Relaxed structures from a DFT study of Mo at the coincidence interface of Ru(0001) with β-Si3N4(0001)

They can include metastable forms and reference structures, such as a clean host or a free molecule. Learned potentials proposed many of the starting structures, and made any amorphous part.

A slab (MoN96Ru150Si72), relaxed in r2SCAN with the first 67 atoms held:
319
Lattice="13.5215 0 0 -6.7608 11.71 0 0 0 35.77" pbc="T T F"
N 11.282 1.07 15.294
N 2.063 1.39 15.295
N 6.953 1.432 15.294
N 4.525 4.998 15.295
N 0.169 5.326 15.295
N 8.827 5.316 15.28
N -2.257 8.893 15.28
N 2.044 9.211 15.294
N 6.948 9.215 15.28
Si 5.221 1.648 15.429
Si -1.186 2.462 15.429
Si 9.543 3.704 15.356
Si -1.563 5.524 15.421
Si 5.563 6.399 15.421
Si 2.723 7.604 15.429
Si 5.194 9.401 15.356
Si -1.219 10.318 15.356
Si -4.003 11.5 15.421
N 4.496 0.027 15.486
N -2.228 3.9 15.486
N 4.488 7.787 15.486
N 9.013 0.001 16.692
Si 10.805 0.17 16.692
Si 7.971 1.469 16.692
N 8.974 2.833 16.679
N 2.252 3.904 16.69
Si 8.375 6.158 16.708
N -4.508 7.808 16.66
Si -2.761 8.08 16.708
Si 7.904 9.185 16.708
Si 1.502 10.075 16.692
N -0.181 10.261 16.679
N 4.724 10.329 16.679
Si 1.597 2.174 16.758
N -0.166 2.264 16.848
N 4.882 2.631 16.848
Si 4.079 4.202 16.758
Si 1.082 5.337 16.758
N 2.041 6.818 16.848
N -2.109 6.414 16.856
N 6.606 6.427 16.856
N -4.501 10.583 16.856
Ru -3.128 5.488 18.645
Ru 6.313 7.772 18.645
Ru -3.189 10.163 18.645
Ru 2.24 0.791 18.666
Ru -0.457 0.888 18.69
Ru 6.22 3.066 18.69
Ru 9.002 3.11 18.708
Ru 4.955 5.45 18.666
Ru 7.588 5.405 18.734
Ru -0.438 5.472 18.666
Ru -1.716 7.775 18.734
Ru 0.995 7.76 18.69
Ru -0.434 10.147 18.708
Ru -5.877 10.243 18.734
Ru 4.95 10.166 18.708
Ru 4.944 0.763 18.763
Ru 3.578 3.05 18.85
Ru -1.814 3.144 18.763
Ru 0.849 3.183 18.85
Ru 2.329 5.48 18.85
Ru -4.508 7.808 18.815
Ru 3.627 7.806 18.763
Ru 7.614 0.785 18.866
Ru 10.392 0.82 18.866
Ru 2.272 10.108 18.866
N 4.524 0.024 6.515
N 11.236 3.919 6.477
N 4.508 7.732 6.462
Si 9.423 3.661 6.591
Mo 6.996 4.353 6.565
Si 5.604 6.273 6.564
N 11.243 1.087 6.683
N 2.069 1.452 6.68
N 0.184 5.336 6.715
N -2.269 8.876 6.692
N 2.056 9.202 6.707
N 6.947 9.174 6.707
N 6.866 1.87 6.767
N 4.87 4.711 6.808
Si 2.807 0.055 6.939
Si 12.055 2.45 6.92
N 8.687 5.225 6.897
Si 2.842 7.822 6.944
Si 5.355 9.195 6.921
Si -1.448 10.225 6.943
Si 5.297 1.508 7.007
Si -1.403 5.323 6.956
N 8.961 0.024 8.007
Si 10.739 0.198 8.015
Si 1.53 2.306 8.036
N 2.255 3.921 8.042
Si 1.202 5.334 8.049
Si 7.965 9.245 8.04
Si 1.544 10.098 8.035
Si 7.963 1.49 8.074
N -0.242 2.521 8.126
Si 4.001 4.059 8.119
N -2.098 6.339 8.15
N 6.561 6.31 8.133
N 2.332 6.719 8.144
N -4.487 7.844 8.077
Si -2.736 8 8.054
N 4.673 10.237 8.111
N -0.239 10.367 8.13
N -4.473 10.67 8.136
N 9.071 2.842 8.16
Si 8.336 6.273 8.191
N 4.567 2.382 8.253
N 11.287 0.994 9.545
N -2.234 3.9 9.545
N 4.526 7.802 9.523
N 1.96 1.429 9.561
N 6.976 1.47 9.576
Si -1.22 2.443 9.603
Si 9.518 3.732 9.573
N 4.511 4.904 9.592
N 0.243 5.39 9.571
N 8.804 5.354 9.613
Si -1.518 5.522 9.619
Si 5.542 6.327 9.578
Si 2.749 7.63 9.609
N -2.209 8.804 9.564
N 1.983 9.231 9.556
N 7.007 9.283 9.556
Si 5.243 9.431 9.587
Si -1.22 10.259 9.615
Si -4.048 11.547 9.62
N -2.27 11.69 9.573
Si 5.217 1.597 9.676
N 9.011 0.003 10.996
Si 10.769 0.185 10.991
Si 7.978 1.438 11.004
Si 1.523 2.29 11.008
N -0.235 2.459 11.037
N 9.012 2.877 11.016
N 2.243 3.902 11.013
Si 3.994 4.088 11.033
Si 1.213 5.338 11.008
Si 8.296 6.197 11.032
N -2.02 6.377 11.046
N 6.529 6.359 11.03
N 2.257 6.772 11.04
N -4.509 7.812 11.006
Si -2.75 7.987 11.003
Si 7.975 9.237 11
Si 1.539 10.097 10.999
N -0.225 10.277 11.026
N 4.734 10.277 11.013
N -4.521 10.678 11.043
N 4.721 2.471 11.081
N 11.287 1.028 12.44
N -2.238 8.839 12.44
N 2.009 9.226 12.444
N 6.983 9.257 12.437
N 4.504 0.002 12.5
N 2.006 1.421 12.452
N 6.985 1.458 12.451
Si 5.225 1.617 12.521
Si -1.216 2.473 12.493
Si 9.511 3.718 12.462
N -2.252 3.906 12.492
N 4.519 4.938 12.464
N 8.771 5.327 12.459
N 0.225 5.359 12.454
Si -1.535 5.519 12.496
Si 5.546 6.377 12.486
Si 2.748 7.62 12.496
N 4.506 7.804 12.485
Si 5.221 9.42 12.46
Si -1.216 10.283 12.47
Si -4.015 11.528 12.496
N 9.015 0 13.909
Si 10.777 0.182 13.879
Si 7.979 1.437 13.884
Si 1.535 2.286 13.894
N -0.222 2.462 13.937
N 9.021 2.866 13.892
N 2.251 3.904 13.918
Si 4.008 4.096 13.901
Si 1.208 5.333 13.894
Si 8.293 6.197 13.883
N -2.03 6.381 13.938
N 6.536 6.378 13.935
N 2.241 6.766 13.938
N -4.51 7.809 13.894
Si -2.754 7.993 13.875
Si 7.973 9.236 13.873
Si 1.53 10.093 13.881
N -0.231 10.282 13.893
N 4.732 10.272 13.888
N -4.513 10.668 13.936
N 4.734 2.486 13.951
Ru 0.915 1.538 20.808
Ru 3.59 1.501 20.829
Ru 6.286 1.565 20.815
Ru 11.734 1.575 20.816
Ru -0.495 3.941 20.829
Ru 4.968 3.924 20.808
Ru 7.649 3.886 20.795
Ru 10.34 3.919 20.768
Ru 0.873 6.241 20.807
Ru 9.008 6.202 20.79
Ru 3.661 6.26 20.828
Ru -3.117 8.602 20.791
Ru -0.434 8.583 20.795
Ru 2.259 8.562 20.817
Ru 4.985 8.599 20.769
Ru 7.627 8.609 20.791
Ru -1.806 10.895 20.767
Ru 6.304 10.944 20.794
Ru 8.991 1.579 20.888
Ru 2.252 3.901 20.854
Ru -1.828 6.234 20.871
Ru 6.312 6.27 20.871
Ru -4.489 10.911 20.87
Ru 0.894 10.897 20.888
Ru 3.634 10.936 20.889
Ru 2.248 0.772 22.945
Ru 0.883 3.116 22.949
Ru 3.618 3.109 22.948
Ru -0.456 5.47 22.944
Ru 2.256 5.481 22.948
Ru 4.964 5.464 22.944
Ru 7.665 5.46 22.939
Ru 10.349 5.458 22.947
Ru -1.802 7.81 22.941
Ru 6.312 7.823 22.947
Ru -3.144 10.139 22.947
Ru 7.656 10.148 22.94
Ru 4.962 0.763 22.965
Ru 7.645 0.775 22.958
Ru 10.369 0.795 22.958
Ru 13.066 0.783 22.954
Ru 6.306 3.116 22.953
Ru 9.012 3.143 22.954
Ru 11.702 3.126 22.964
Ru 0.906 7.807 22.953
Ru 3.616 7.817 22.965
Ru 9.013 7.805 22.959
Ru -0.471 10.136 22.955
Ru 2.265 10.139 22.957
Ru 4.976 10.139 22.955
Ru 0.903 1.559 25.111
Ru 3.602 1.557 25.109
Ru 6.306 1.561 25.115
Ru 9.012 1.559 25.114
Ru 11.722 1.558 25.116
Ru -0.45 3.902 25.109
Ru 2.253 3.9 25.088
Ru 4.954 3.901 25.111
Ru 7.659 3.902 25.107
Ru 10.362 3.904 25.112
Ru -1.807 6.242 25.115
Ru 0.899 6.238 25.112
Ru 3.606 6.239 25.11
Ru 6.31 6.244 25.114
Ru 9.011 6.241 25.103
Ru -3.154 8.582 25.102
Ru -0.453 8.581 25.107
Ru 2.251 8.578 25.114
Ru 4.961 8.585 25.113
Ru 7.662 8.586 25.103
Ru -4.507 10.922 25.116
Ru -1.806 10.92 25.113
Ru 0.901 10.923 25.115
Ru 3.605 10.926 25.116
Ru 6.312 10.926 25.109
Ru -0.449 0.775 27.248
Ru 2.253 0.775 27.237
Ru 7.661 0.775 27.24
Ru 10.365 0.775 27.241
Ru 0.9 3.117 27.241
Ru 3.604 3.116 27.241
Ru 6.307 3.119 27.248
Ru 9.011 3.119 27.241
Ru -0.452 5.458 27.237
Ru 2.253 5.459 27.24
Ru 4.957 5.459 27.236
Ru 7.662 5.46 27.24
Ru 10.363 5.461 27.242
Ru -1.806 7.801 27.24
Ru 0.899 7.799 27.249
Ru 6.312 7.802 27.242
Ru -3.157 10.139 27.242
Ru -0.451 10.14 27.241
Ru 2.253 10.142 27.242
Ru 4.958 10.144 27.241
Ru 7.662 10.14 27.24
Ru 4.956 0.773 27.25
Ru 11.717 3.119 27.251
Ru 3.607 7.8 27.251
Ru 9.013 7.801 27.253
Ru 0.9 1.559 29.289
Ru 3.605 1.554 29.288
Ru 6.31 1.557 29.288
Ru 9.013 1.555 29.288
Ru 11.719 1.554 29.288
Ru -0.452 3.896 29.288
Ru 2.254 3.897 29.281
Ru 4.954 3.895 29.288
Ru 7.662 3.897 29.287
Ru 10.364 3.899 29.288
Ru -1.803 6.239 29.294
Ru 0.904 6.238 29.288
Ru 3.605 6.239 29.288
Ru 6.308 6.238 29.293
Ru 9.013 6.239 29.29
Ru -3.156 8.581 29.29
Ru -0.453 8.581 29.288
Ru 2.251 8.578 29.288
Ru 4.96 8.582 29.289
Ru 7.661 8.581 29.29
Ru -4.509 10.925 29.294
Ru -1.805 10.92 29.288
Ru 0.902 10.923 29.288
Ru 3.604 10.924 29.289
Ru 6.31 10.921 29.287
